Relaxed surfaces of Cs2HgSnS4 (Pbca)

Miller indices refer to the conventional cell with roughly a = 19.0 Å, b = 7.3 Å, c = 15.6 Å. A slab's termination, or an adsorbate's site, needn't be the most stable one. Unless it was free, the lattice is the bulk crystal's, which may come from another functional.

A (111) slab (32 Cs, 16 Hg, 64 S and 16 Sn atoms), relaxed in r2SCAN+rVV10 with the first 62 atoms held:
128
Lattice="17.2031 0 0 3.1806 19.9716 0 0 0 31.872" pbc="T T F"
Cs 15.705 2.736 12.712
S 9.94 18.937 12.941
S 6.848 5.734 12.964
Sn 11.711 17.429 12.961
Sn 7.252 13.244 13.569
S 5.323 18.145 13.614
S 12.576 8.121 13.722
S 13.879 18.113 13.704
Cs 6.56 2.354 13.788
S 3.929 8.089 13.813
Sn 14.744 7.121 13.869
Hg 4.222 14.924 13.998
S 9.814 4.593 14.088
Hg 2.631 5.208 14.094
S 8.774 11.561 14.081
Hg 12.153 4.792 14.411
S 11.404 15.405 14.381
Hg 13.743 15.048 14.507
Cs 17.295 17.715 14.484
Cs 12.262 11.445 14.65
Sn 5.662 6.784 14.82
S 16.515 8.279 14.834
Cs 2.524 1.387 14.854
Cs 3.547 11.365 14.875
S 15.997 14.496 14.854
S 14.407 5.001 15.029
Cs 11.013 1.307 15.079
S 5.88 14.089 15.47
S 14.5 1.039 15.594
Cs 8.15 17.333 15.56
S 4.29 4.929 15.763
S 17.394 3.876 16.109
S 7.184 7.767 16.278
Cs 16.715 11.444 16.312
S 18.984 14.688 16.402
S 7.277 3.805 16.843
Cs 10.671 7.499 16.793
S 5.169 0.527 17.038
Cs 1.957 7.419 17.018
S 8.868 14.281 17.018
Cs 4.115 17.412 16.997
Sn 16.022 2.022 17.052
Cs 12.603 17.333 17.222
Cs 7.569 11.062 17.388
Hg 11.121 13.73 17.365
Hg 9.531 4.014 17.461
S 13.461 13.372 17.491
Hg 1.85 3.597 17.778
S 11.87 4.212 17.784
S 16.091 17.216 17.791
Hg 3.44 13.853 17.874
Sn 6.94 1.685 18.003
S 0.552 0.717 18.059
S 9.108 0.685 18.15
Cs 15.124 6.452 18.084
S 10.986 10.664 18.168
S 2.339 10.632 18.258
Sn 17.613 15.533 18.303
S 14.836 3.072 18.908
S 14.925 9.841 18.931
Sn 13.154 11.348 18.912
Cs 5.979 6.07 19.16
Cs 20.288 19.902 8.545
S 0.609 2.973 9.398
S 3.364 5.976 9.798
S 4.778 16.988 10.074
Cs 2.622 13.813 10.226
S 10.514 6.05 10.479
S 12.103 16.755 10.629
Cs 10.592 0.052 10.682
Sn 2.08 4.102 10.76
S 8.395 2.681 10.884
Cs 7.418 19.693 10.859
Hg 14.297 15.946 10.959
Hg 12.782 6.22 11.09
S 16.649 15.544 11.09
Hg 5.042 5.63 11.434
Cs 14.791 10.054 11.35
Hg 6.466 15.977 11.433
S 15.098 6.506 11.491
S 19.132 19.388 11.604
Sn 10.157 3.932 11.69
Cs 6.284 9.576 11.748
Cs 18.465 8.391 11.788
S 12.301 2.934 11.948
S 3.797 2.958 11.971
S 13.96 13.167 12.034
S 5.401 12.785 12.076
Sn 3.539 17.806 12.088
S 17.809 11.875 12.422
S 0.832 5.201 12.594
Sn 16.237 13.639 12.573
S 8.351 15.183 12.58
S 19.576 15.798 12.864
Cs 9.393 7.993 13.196
Cs 12.291 0.813 18.676
S 5.288 12.979 19.008
S 3.649 3.605 19.278
S 16.514 13.594 19.292
Sn 8.628 15.139 19.299
S 7.056 16.902 19.45
Sn 4.123 10.972 19.784
S 10.905 15.61 19.839
S 19.463 15.993 19.796
S 17.887 5.848 19.901
S 9.383 5.872 19.924
Cs 3.219 0.415 20.084
Cs 18.581 19.201 20.124
Sn 11.527 4.874 20.182
S 5.733 9.389 20.268
S 6.586 2.299 20.381
Hg 16.642 3.176 20.438
Hg 18.398 12.8 20.439
Cs 10.074 18.723 20.522
Hg 8.902 2.586 20.782
S 8.216 13.233 20.783
Hg 10.568 12.831 20.913
S 13.289 6.125 20.988
Cs 17.447 9.084 21.013
Sn 2.401 4.704 21.112
Cs 11.092 8.754 21.19
S 12.761 12.023 21.243
S 11.17 2.755 21.393
Cs 5.04 14.964 21.646
S 2.883 11.79 21.798
S 1.117 2.829 22.074
S 3.872 5.833 22.474
Cs 4.576 8.875 23.327

A (111) slab (48 Cs, 24 Hg, 96 S and 24 Sn atoms), relaxed in r2SCAN+rVV10 with the first 64 atoms held:
192
Lattice="17.2031 0 0 3.1806 19.9716 0 0 0 38.1659" pbc="T T F"
S 17.394 3.876 16.109
S 7.184 7.767 16.278
Cs 16.715 11.444 16.312
S 18.984 14.688 16.402
S 7.277 3.805 16.843
Cs 10.671 7.499 16.793
S 5.169 0.527 17.038
Cs 1.957 7.419 17.018
S 8.868 14.281 17.018
Cs 4.115 17.412 16.997
Sn 16.022 2.022 17.052
Cs 12.603 17.333 17.222
Cs 7.569 11.062 17.388
Hg 11.121 13.73 17.365
Hg 9.531 4.014 17.461
S 13.461 13.372 17.491
Hg 1.85 3.597 17.778
S 11.87 4.212 17.784
S 16.091 17.216 17.791
Hg 3.44 13.853 17.874
Sn 6.94 1.685 18.003
S 0.552 0.717 18.059
S 9.108 0.685 18.15
Cs 15.124 6.452 18.084
S 10.986 10.664 18.168
S 2.339 10.632 18.258
Sn 17.613 15.533 18.303
S 14.836 3.072 18.908
S 14.925 9.841 18.931
Sn 13.154 11.348 18.912
Cs 12.524 0.503 19.006
S 5.258 12.995 19.084
S 16.426 13.549 19.082
Cs 5.979 6.07 19.16
S 6.759 16.704 19.234
S 3.668 3.5 19.258
Sn 8.53 15.196 19.254
Sn 4.071 11.011 19.863
S 19.345 15.912 19.907
S 9.396 5.888 20.016
S 10.698 15.88 19.998
Cs 3.379 0.121 20.082
S 17.951 5.856 20.107
Sn 11.564 4.888 20.162
Hg 18.244 12.691 20.292
S 6.633 2.36 20.382
Hg 16.654 2.975 20.387
S 5.594 9.328 20.375
Hg 8.972 2.559 20.705
S 8.223 13.172 20.675
Hg 10.563 12.815 20.8
Cs 14.115 15.482 20.778
Cs 9.081 9.212 20.944
Sn 2.481 4.55 21.114
S 13.334 6.046 21.128
S 12.816 12.263 21.148
Cs 19.727 19.125 21.148
Cs 17.569 9.132 21.168
S 11.226 2.768 21.322
Cs 11.013 19.045 21.372
S 2.7 11.856 21.764
Cs 4.969 15.1 21.854
S 14.5 18.777 21.888
S 1.109 2.696 22.057
Cs 20.031 19.64 8.43
S 1.106 2.267 9.594
S 3.383 5.705 9.706
S 4.602 16.974 10.029
Cs 2.441 13.946 10.178
S 10.523 6.226 10.505
S 12.046 16.723 10.548
Cs 10.174 0.194 10.691
S 8.25 3.027 10.83
Sn 2.252 3.839 10.839
Cs 7.1 19.831 10.807
Hg 14.249 15.968 10.892
Hg 12.787 6.329 11.098
S 16.593 15.593 11.055
Hg 6.335 15.945 11.298
Hg 5.088 5.59 11.353
S 15.105 6.488 11.476
Cs 14.872 10.075 11.547
S 18.949 19.299 11.529
Cs 6.087 9.548 11.637
Sn 10.077 4.122 11.715
Cs 1.336 8.203 11.673
S 12.146 2.968 11.935
S 5.112 12.833 11.932
S 13.907 13.218 12.04
Sn 3.418 17.799 12.082
S 4.015 2.986 12.208
S 17.763 11.925 12.379
S 8.239 15.061 12.356
Cs 15.522 2.662 12.458
S 0.875 4.972 12.54
Sn 16.2 13.686 12.551
S 9.842 18.917 12.805
S 6.852 5.976 12.867
Sn 11.623 17.413 12.86
S 19.482 15.826 12.966
Cs 9.464 8.134 13.207
Sn 7.008 13.202 13.338
S 5.259 18.15 13.538
S 13.707 18.223 13.697
S 8.257 11.284 13.826
Cs 6.805 2.314 13.853
Sn 14.831 7.097 13.876
S 3.866 8.225 13.925
S 12.767 8.305 13.871
S 9.85 4.79 14.139
Hg 2.654 5.045 14.092
Hg 4.163 14.992 14.08
Cs 17.044 17.859 14.316
Hg 12.21 4.818 14.383
Cs 11.715 11.76 14.409
Hg 13.693 15.076 14.442
S 11.33 15.458 14.355
S 16.697 8.282 14.625
Sn 5.616 6.86 14.802
Cs 3.277 11.493 14.814
S 15.989 14.574 14.814
Cs 2.496 1.311 14.956
S 14.481 4.972 14.986
Cs 11.076 1.379 15.11
S 5.921 14.111 15.384
Cs 8.162 17.244 15.36
S 14.522 1.067 15.565
S 4.319 4.997 15.779
S 14.185 1.576 22.386
S 3.982 5.506 22.601
Cs 13.522 9.301 22.806
S 15.763 12.434 22.782
Cs 7.427 5.193 23.056
S 4.022 1.601 23.18
Cs 16.008 5.262 23.21
S 5.695 11.97 23.352
Cs 18.407 15.051 23.352
Sn 16.068 19.684 23.364
S 4.987 18.262 23.541
Hg 7.991 11.469 23.724
Hg 6.293 1.755 23.783
S 10.354 11.086 23.811
Cs 9.969 14.784 23.757
Cs 4.64 8.686 23.85
S 8.653 1.782 24.027
Hg 15.85 1.527 24.073
Hg 17.521 11.552 24.086
S 17.818 18.319 24.241
Cs 11.698 4.258 24.313
S 13.427 15.26 24.34
S 8.917 18.239 24.295
Sn 6.853 19.447 24.29
S 7.977 8.321 24.469
S 16.425 8.394 24.628
Sn 14.676 13.342 24.827
Cs 12.22 18.41 24.959
S 2.202 10.718 25.2
S 11.652 0.596 25.299
Sn 10.061 9.132 25.306
S 11.842 7.627 25.361
S 0.425 1.6 25.626
Sn 5.484 12.858 25.615
Cs 2.981 3.911 25.708
S 13.445 11.483 25.81
S 3.921 14.62 25.787
S 14.489 3.586 25.958
Sn 18.266 8.745 26.084
S 7.777 13.326 26.126
S 6.358 3.604 26.231
S 16.572 13.711 26.234
Sn 8.427 2.45 26.451
Cs 15.597 16.996 26.529
Cs 3.145 18.341 26.493
S 2.735 7.245 26.637
Cs 6.812 16.469 26.618
S 3.399 0.085 26.69
Hg 13.415 0.982 26.813
Hg 15.35 10.6 26.868
Hg 5.716 0.244 27.067
S 5.091 10.951 27.111
Sn 16.251 2.734 27.326
S 10.253 3.545 27.336
Hg 7.435 10.577 27.274
Cs 14.584 6.713 27.359
Cs 8.329 6.378 27.475
S 9.638 9.821 27.618
S 7.981 0.346 27.661
Cs 2.039 12.598 27.988
S 17.082 9.57 28.137
S 15.12 0.868 28.46
S 17.398 4.306 28.572
Cs 1.653 6.904 29.736

A (001) slab (16 Cs, 8 Hg, 32 S and 8 Sn atoms), relaxed in r2SCAN+rVV10:
64
Lattice="7.397 0 0 0 18.8219 0 0 0 33.0299" pbc="T T F"
Cs 0.814 12.208 8.392
Cs 4.512 16.025 8.392
S 4.707 12.618 8.535
S 1.008 15.615 8.535
S 2.654 9.568 9.794
S 6.352 18.665 9.794
Sn 4.335 11.237 10.359
Sn 0.637 16.996 10.359
S 6.331 9.904 10.998
S 2.633 18.328 10.998
Hg 5.709 0.183 12.037
Hg 2.011 9.228 12.037
Cs 3.363 3.181 12.421
Cs 7.061 6.23 12.421
S 3.723 12.144 12.488
S 0.025 16.088 12.488
S 7.231 2.803 12.733
S 3.533 6.608 12.733
Cs 0.118 12.636 12.999
Cs 3.817 15.597 12.999
Hg 5.427 9.548 13.166
Hg 1.728 18.685 13.166
S 4.849 0.406 14.249
S 1.151 9.005 14.249
Sn 6.749 1.899 14.878
Sn 3.05 7.512 14.878
S 1.137 0.308 15.392
S 4.836 9.103 15.392
Cs 3.016 12.033 15.931
Cs 6.715 16.2 15.931
S 6.432 12.708 16.316
S 2.733 15.524 16.316
S 6.432 3.297 16.714
S 2.733 6.114 16.714
Cs 3.016 2.622 17.099
Cs 6.715 6.789 17.099
S 1.137 9.719 17.638
S 4.836 18.514 17.638
Sn 6.749 11.31 18.152
Sn 3.05 16.923 18.152
S 4.849 9.817 18.781
S 1.151 18.416 18.781
Hg 5.427 0.137 19.863
Hg 1.728 9.274 19.863
Cs 0.118 3.225 20.031
Cs 3.817 6.186 20.031
S 7.231 12.214 20.297
S 3.533 16.019 20.297
S 3.723 2.733 20.542
S 0.025 6.677 20.542
Cs 3.363 12.592 20.608
Cs 7.061 15.641 20.608
Hg 5.709 9.594 20.992
Hg 2.011 18.639 20.992
S 6.331 0.493 22.032
S 2.633 8.918 22.032
Sn 4.335 1.826 22.671
Sn 0.637 7.585 22.671
S 2.654 0.157 23.235
S 6.352 9.254 23.235
S 4.707 3.207 24.495
S 1.008 6.204 24.495
Cs 0.814 2.797 24.637
Cs 4.512 6.614 24.637

A (100) slab (16 Cs, 8 Hg, 32 S and 8 Sn atoms), relaxed in r2SCAN+rVV10:
64
Lattice="7.397 0 0 0 15.5317 0 0 0 32.3602" pbc="T T F"
S 6.535 4.021 8.077
S 4.56 11.787 8.077
Cs 7.297 7.352 8.209
Cs 3.798 15.118 8.209
S 0.094 0.11 8.779
S 3.605 7.876 8.779
Cs 3.095 4.485 8.882
Cs 0.603 12.251 8.882
Sn 6.878 2.278 9.574
Sn 4.217 10.044 9.574
S 4.885 1.699 10.965
S 6.21 9.465 10.965
S 1.208 2.798 11.222
S 2.491 10.563 11.222
Hg 5.387 7.279 11.36
Hg 5.709 15.045 11.36
Hg 1.742 0.527 11.544
Hg 1.957 8.293 11.544
S 4.902 5.013 11.747
S 6.193 12.779 11.747
S 1.171 6.084 11.911
S 2.528 13.85 11.911
Sn 3.123 5.502 13.347
Sn 0.575 13.268 13.347
Cs 6.752 3.34 14.123
Cs 4.343 11.106 14.123
S 3.683 7.654 14.222
S 0.016 15.42 14.222
Cs 3.78 0.29 14.68
Cs 7.316 8.056 14.68
S 2.821 3.69 14.771
S 0.878 11.456 14.771
S 6.519 3.69 17.589
S 4.576 11.456 17.589
Cs 0.081 0.29 17.681
Cs 3.617 8.056 17.681
S 7.381 7.654 18.138
S 3.714 15.42 18.138
Cs 3.054 3.34 18.237
Cs 0.645 11.106 18.237
Sn 6.822 5.502 19.013
Sn 4.274 13.268 19.013
S 4.869 6.084 20.45
S 6.226 13.85 20.45
S 1.204 5.013 20.614
S 2.495 12.779 20.614
Hg 5.44 0.527 20.816
Hg 5.655 8.293 20.816
Hg 1.688 7.279 21
Hg 2.01 15.045 21
S 4.906 2.798 21.139
S 6.189 10.563 21.139
S 1.187 1.699 21.395
S 2.512 9.465 21.395
Sn 3.18 2.278 22.786
Sn 0.519 10.044 22.786
Cs 6.794 4.485 23.478
Cs 4.302 12.251 23.478
S 3.792 0.11 23.582
S 7.303 7.876 23.582
Cs 3.599 7.352 24.151
Cs 0.1 15.118 24.151
S 2.837 4.021 24.283
S 0.862 11.787 24.283

A (010) slab (32 Cs, 16 Hg, 64 S and 16 Sn atoms), relaxed in r2SCAN+rVV10 with the first 64 atoms held:
128
Lattice="15.5317 0 0 0 18.8219 0 0 0 32.4974" pbc="T T F"
Hg 8.275 9.268 12.68
Hg 15.022 18.679 12.68
S 12.767 0.26 13.186
S 13.827 8.973 13.212
S 10.53 9.671 13.186
S 9.47 18.384 13.212
S 3.648 6.126 13.551
S 4.118 15.537 13.551
Cs 3.324 2.649 13.767
Sn 5.471 7.541 13.84
Cs 4.442 12.06 13.767
Sn 2.294 16.951 13.84
Cs 8.017 3.204 14.268
S 7.632 6.647 14.346
Cs 15.28 12.615 14.268
S 0.134 16.058 14.346
S 15.398 2.764 14.453
Cs 0.252 6.207 14.531
S 7.9 12.175 14.453
Cs 7.514 15.618 14.531
Sn 13.237 1.87 14.959
Cs 11.09 6.762 15.032
Sn 10.06 11.281 14.959
Cs 12.208 16.173 15.032
S 11.414 3.285 15.248
S 11.884 12.696 15.248
S 6.061 0.438 15.587
S 5.001 9.15 15.612
S 1.705 9.849 15.587
S 2.765 18.561 15.612
Hg 0.51 0.143 16.119
Hg 7.256 9.554 16.119
Hg 8.275 0.143 16.378
Hg 15.022 9.554 16.378
S 13.827 0.438 16.91
S 12.767 9.15 16.885
S 9.47 9.849 16.91
S 10.53 18.561 16.885
S 3.648 3.285 17.25
S 4.118 12.696 17.25
Sn 5.471 1.87 17.539
Cs 3.324 6.762 17.466
Sn 2.294 11.281 17.539
Cs 4.442 16.173 17.466
S 7.632 2.764 18.045
Cs 8.017 6.207 17.966
S 0.134 12.175 18.045
Cs 15.28 15.618 17.966
Cs 0.252 3.204 18.23
S 15.398 6.647 18.151
Cs 7.514 12.615 18.23
S 7.9 16.058 18.151
Cs 11.09 2.649 18.73
Sn 13.237 7.541 18.657
Cs 12.208 12.06 18.73
Sn 10.06 16.951 18.657
S 11.414 6.126 18.946
S 11.884 15.537 18.946
S 5.001 0.26 19.311
S 6.061 8.973 19.286
S 2.765 9.671 19.311
S 1.705 18.384 19.286
Hg 0.51 9.268 19.818
Hg 7.256 18.679 19.818
S 5.94 0.549 8.261
S 1.826 9.96 8.261
Hg 8.147 0.112 8.957
Hg 15.151 9.523 8.957
S 12.888 9.028 9.407
S 10.41 18.439 9.407
S 3.697 3.458 10.052
Cs 3.239 6.93 10.051
S 4.069 12.869 10.052
Cs 4.526 16.341 10.051
Sn 5.489 1.985 10.199
Sn 2.277 11.396 10.199
Cs 8.157 6.114 10.677
Cs 15.14 15.525 10.677
S 7.663 2.76 10.819
Cs 0.399 3.129 10.838
S 0.103 12.171 10.819
Cs 7.367 12.54 10.838
S 15.486 6.545 10.941
S 7.812 15.955 10.941
Sn 13.322 7.474 11.249
Sn 9.976 16.885 11.249
Cs 10.961 2.552 11.435
Cs 12.336 11.963 11.435
S 11.5 6.06 11.626
S 11.797 15.471 11.626
S 6.083 8.945 11.849
S 1.683 18.356 11.849
S 4.996 0.327 11.959
S 2.77 9.738 11.959
Hg 0.516 9.296 12.441
Hg 7.25 18.707 12.441
Hg 8.282 9.296 20.057
Hg 15.015 18.707 20.057
S 12.762 0.327 20.539
S 10.536 9.738 20.539
S 13.849 8.945 20.649
S 9.449 18.356 20.649
S 3.734 6.06 20.871
S 4.031 15.471 20.871
Cs 3.196 2.552 21.062
Cs 4.57 11.963 21.062
Sn 5.556 7.474 21.248
Sn 2.21 16.885 21.248
S 7.72 6.545 21.556
S 0.046 15.955 21.556
S 15.429 2.76 21.679
Cs 8.165 3.129 21.659
S 7.869 12.171 21.679
Cs 15.133 12.54 21.659
Cs 0.391 6.114 21.821
Cs 7.374 15.525 21.821
Sn 13.255 1.985 22.299
Sn 10.043 11.396 22.299
S 11.463 3.458 22.445
Cs 11.005 6.93 22.446
S 11.835 12.869 22.445
Cs 12.292 16.341 22.446
S 5.122 9.028 23.091
S 2.644 18.439 23.091
Hg 0.381 0.112 23.54
Hg 7.385 9.523 23.54
S 13.706 0.549 24.236
S 9.592 9.96 24.236

A (110) slab (32 Cs, 16 Hg, 64 S and 16 Sn atoms), relaxed in r2SCAN+rVV10 with the first 70 atoms held:
128
Lattice="15.5317 0 0 0 20.2232 0 0 0 32.8301" pbc="T T F"
S 6.061 14.786 12.517
Hg 0.51 3.938 12.8
Hg 0.51 14.316 12.904
Hg 8.275 3.843 13.041
Cs 4.442 11.225 13.136
Hg 8.275 14.221 13.146
S 11.414 17.559 13.243
S 13.827 3.374 13.428
Cs 15.28 10.525 13.399
Sn 5.471 1.811 13.489
S 10.53 13.661 13.47
Cs 0.252 0.317 13.644
S 7.632 0.795 13.633
S 10.53 4.034 13.66
S 7.9 10.867 13.733
S 13.827 14.301 13.749
Cs 11.09 0.651 14.313
S 11.884 10.092 14.282
Sn 10.06 11.514 14.53
Sn 5.471 15.405 14.858
Cs 4.442 6.045 15.074
S 3.648 16.827 15.106
S 1.705 12.617 15.639
S 5.001 2.662 15.728
Cs 15.28 6.378 15.743
S 7.632 16.051 15.655
S 7.9 5.901 15.755
Sn 10.06 4.884 15.898
S 5.001 13.258 15.918
S 1.705 3.321 15.959
Cs 0.252 16.393 15.989
S 4.118 9.36 16.145
Hg 7.256 12.697 16.242
Hg 7.256 2.852 16.347
Cs 11.09 15.694 16.251
Hg 15.022 12.602 16.483
Hg 15.022 2.757 16.588
Cs 3.324 19.984 16.579
S 11.884 6.094 16.685
Cs 8.017 19.284 16.841
S 12.767 2.196 16.912
Sn 2.294 10.57 16.932
S 9.47 12.133 16.871
Cs 7.514 9.076 17.087
S 0.134 9.554 17.076
S 12.767 12.793 17.102
S 9.47 2.837 17.191
S 15.398 19.626 17.175
S 11.414 18.851 17.724
Cs 12.208 9.41 17.756
Sn 13.237 0.05 17.972
Sn 2.294 3.94 18.3
S 4.118 5.362 18.548
Cs 3.324 14.803 18.517
S 6.061 1.153 19.081
S 0.134 4.587 19.097
S 2.765 11.42 19.17
S 15.398 14.659 19.197
Cs 8.017 15.137 19.186
Sn 13.237 13.643 19.341
S 2.765 1.794 19.36
Cs 7.514 4.929 19.431
S 6.061 12.08 19.402
S 3.648 18.119 19.587
Hg 0.51 1.233 19.684
Cs 12.208 4.229 19.694
Hg 0.51 11.611 19.789
Hg 8.275 1.138 19.926
Hg 8.275 11.516 20.03
S 13.827 0.669 20.313
Cs 4.652 8.569 8.494
S 1.623 15.116 8.662
S 2.041 6.067 9.113
Cs 0.292 9.448 9.184
S 3.253 11.329 9.239
Hg 14.927 15.272 9.486
Hg 15.334 5.375 9.62
Cs 13.596 19.233 9.837
Cs 3.321 2.581 9.857
S 13.012 5.075 9.917
Sn 1.902 13.081 9.993
S 12.704 15.777 10.1
S 15.474 2.224 10.311
S 15.181 12.468 10.456
S 11.482 1.466 10.876
Sn 13.281 2.891 11.035
Sn 2.46 6.626 11.508
Cs 3.196 17.292 11.643
S 4.4 7.901 11.754
S 2.714 13.963 12.148
S 6.054 3.888 12.224
S 0.316 7.374 12.205
Sn 13.211 16.298 12.435
S 15.355 17.39 12.364
Cs 8.131 17.857 12.418
S 3.678 0.574 12.629
S 2.788 4.472 12.568
Cs 7.738 7.605 12.728
Cs 12.448 6.839 13.024
Cs 4.682 8.615 19.806
Cs 15.504 7.85 20.102
S 11.444 14.88 20.201
S 10.554 10.982 20.262
Cs 0.365 17.82 20.412
Sn 5.445 19.379 20.395
S 7.589 18.288 20.466
S 8.082 8.08 20.625
S 13.82 11.566 20.606
S 10.48 1.492 20.682
S 12.166 7.553 21.076
Cs 10.962 18.386 21.187
Sn 10.226 8.828 21.322
Sn 5.516 12.563 21.795
S 3.717 13.988 21.954
S 7.415 2.986 22.374
S 7.708 13.23 22.519
S 4.938 19.901 22.73
Sn 9.668 2.374 22.837
S 5.246 10.379 22.913
Cs 11.086 12.873 22.973
Cs 5.831 16.445 22.993
Hg 7.568 10.079 23.21
Hg 7.161 0.182 23.344
S 11.018 4.125 23.591
Cs 8.058 6.006 23.646
S 9.807 9.387 23.717
S 9.389 0.338 24.168
Cs 12.418 6.885 24.336

A (012) slab (48 Cs, 24 Hg, 96 S and 24 Sn atoms), relaxed in r2SCAN+rVV10 with the first 64 atoms held:
192
Lattice="18.8219 0 0 0 21.4498 0 0 0 36.8134" pbc="T T F"
Sn 1.87 17.352 15.89
S 9.15 7.419 16.039
Hg 9.268 13.571 15.986
Hg 9.268 3.025 16.174
Cs 6.762 9.911 16.224
S 3.285 9.528 16.291
Sn 16.951 0.754 16.377
S 18.384 12.339 16.425
S 12.696 9.187 16.615
S 0.438 6.634 16.752
Cs 12.615 15.397 16.799
S 6.647 4.641 16.937
Cs 15.618 4.853 16.989
Cs 16.173 9.102 16.995
S 2.764 15.439 17.014
S 9.15 19.021 16.961
Cs 2.649 0.059 17.14
Cs 3.204 4.307 17.146
S 16.058 15.171 17.122
S 12.175 4.52 17.199
S 9.671 11.589 17.175
Cs 6.207 15.214 17.337
S 18.384 2.527 17.383
S 6.126 21.423 17.52
S 0.438 18.271 17.71
Sn 1.87 8.407 17.758
S 15.537 21.083 17.844
Cs 12.06 20.699 17.911
Hg 9.554 6.135 17.961
S 9.671 1.742 18.096
Hg 9.554 17.039 18.149
Sn 16.951 13.258 18.245
Sn 7.541 19.903 18.568
S 0.26 9.97 18.717
Hg 0.143 16.122 18.664
Hg 0.143 5.576 18.852
Cs 2.649 12.462 18.902
S 6.126 12.079 18.969
Sn 11.281 3.305 19.055
S 9.849 14.89 19.103
S 15.537 11.738 19.294
S 8.973 9.184 19.43
Cs 15.618 17.947 19.477
S 0.26 0.122 19.639
S 2.764 7.191 19.615
Cs 12.615 7.404 19.668
Cs 12.06 11.653 19.673
S 6.647 17.99 19.692
Cs 6.762 2.61 19.818
Cs 6.207 6.858 19.824
S 12.175 17.722 19.8
S 16.058 7.071 19.877
S 18.561 14.14 19.853
Cs 3.204 17.765 20.015
S 9.849 5.078 20.061
S 3.285 2.524 20.198
Sn 7.541 10.958 20.437
S 8.973 20.822 20.388
S 12.696 2.184 20.522
Cs 16.173 1.8 20.589
Hg 18.679 8.686 20.639
S 18.561 4.293 20.774
Hg 18.679 19.59 20.827
Sn 11.281 15.809 20.923
S 6.556 2.483 7.94
S 8.357 20.426 8.67
Cs 3.547 1.796 8.91
S 0.062 10.98 9.045
Sn 7.483 1.077 9.543
Cs 1.776 7.849 9.558
S 2.913 13.677 9.688
S 9.358 2.395 10.437
Hg 17.195 10.235 10.499
Sn 1.608 12.03 10.643
Hg 9.181 19.447 10.608
S 17.557 7.132 10.691
S 3.119 4.648 10.861
Cs 5.816 12.251 10.902
Cs 6.674 4.561 10.961
S 0.445 1.709 11.257
S 6.014 0.626 11.398
Cs 16.314 4.028 11.536
S 9.076 13.854 11.563
S 2.8 10.34 11.834
S 12.273 21.421 11.865
Cs 2.92 16.068 12.033
S 15.46 9.856 12.076
S 6.22 16.353 12.222
Cs 3.126 20.728 12.194
Hg 9.601 1.213 12.433
Sn 1.842 3.452 12.389
S 9.983 18.202 12.436
S 0.169 12.95 12.501
Cs 15.292 20.438 12.578
Sn 16.661 7.811 12.757
Hg 9.683 11.925 12.752
Sn 7.611 14.819 13.265
Hg 18.763 0.721 13.37
S 0.225 4.964 13.393
Hg 18.792 10.766 13.392
S 6.184 6.91 13.546
Sn 11.365 19.916 13.451
Cs 2.797 7.385 13.613
S 9.958 9.795 13.736
S 15.344 6.318 13.991
S 9.009 4.109 14.073
Cs 11.931 6.842 14.118
Cs 15.41 12.647 14.127
S 2.672 2.169 14.23
Cs 6.979 19.049 14.203
S 18.387 8.665 14.315
S 0.229 16.513 14.257
S 6.568 12.986 14.412
S 9.697 0.031 14.513
S 16.121 1.936 14.452
Cs 6.21 1.841 14.571
S 12.067 12.781 14.599
Cs 3.146 12.523 14.66
Cs 12.69 1.933 14.854
S 3.387 18.805 14.908
S 12.992 19.088 14.954
Sn 7.539 5.855 15.081
S 8.988 15.758 15.101
S 18.504 20.676 15.198
Hg 18.699 3.66 15.319
Hg 18.653 14.47 15.405
Sn 11.307 10.742 15.553
Cs 16.251 18.145 15.675
Cs 6.84 15.016 21.139
Sn 1.896 0.97 21.26
Hg 9.243 18.691 21.409
Hg 9.288 8.051 21.494
S 9.093 12.486 21.615
Sn 16.95 5.856 21.732
S 18.399 17.403 21.712
S 3.581 14.073 21.86
S 12.798 14.357 21.905
Cs 3.28 9.778 21.96
Cs 15.621 9.871 22.242
S 2.656 20.38 22.214
Cs 12.557 20.638 22.153
S 0.286 11.681 22.3
S 6.71 9.775 22.361
S 15.979 20.175 22.401
S 8.976 3.046 22.498
S 12.083 9.543 22.584
Cs 16.39 14.112 22.61
S 9.64 16.648 22.556
Cs 2.52 4.87 22.695
S 18.42 7.603 22.74
Cs 5.999 20.515 22.686
S 5.933 5.394 22.823
S 0.547 1.916 23.077
Cs 12.207 4.326 23.2
S 15.595 4.801 23.267
Hg 9.381 0.946 23.421
S 9.636 6.747 23.42
Hg 9.352 10.991 23.443
Sn 1.954 13.245 23.362
Sn 17.022 18.342 23.549
Sn 7.25 3.9 24.057
Hg 0.272 21.237 24.061
Cs 5.882 12.724 24.235
S 9.58 20.211 24.313
Sn 11.253 8.259 24.425
Hg 0.19 10.499 24.38
S 0.572 14.959 24.377
Cs 12.536 12.433 24.62
S 15.631 16.808 24.591
S 6.049 1.855 24.738
Cs 12.331 17.093 24.78
S 2.863 11.74 24.949
S 12.211 1.371 24.98
S 18.487 19.307 25.25
Cs 6.903 7.683 25.278
S 15.425 11.085 25.415
S 9.856 10.002 25.556
Cs 16.085 7.15 25.853
Cs 15.227 20.911 25.912
S 12.53 7.063 25.953
S 8.147 4.58 26.122
Hg 18.592 13.715 26.205
Sn 11.019 21.132 26.17
Hg 7.784 1.477 26.314
S 18.769 9.316 26.377
S 12.324 19.485 27.126
Cs 11.187 3.863 27.255
Sn 16.894 10.634 27.271
S 9.473 0.731 27.768
Cs 12.958 9.916 27.904
S 17.768 12.736 28.144
S 15.967 9.229 28.873
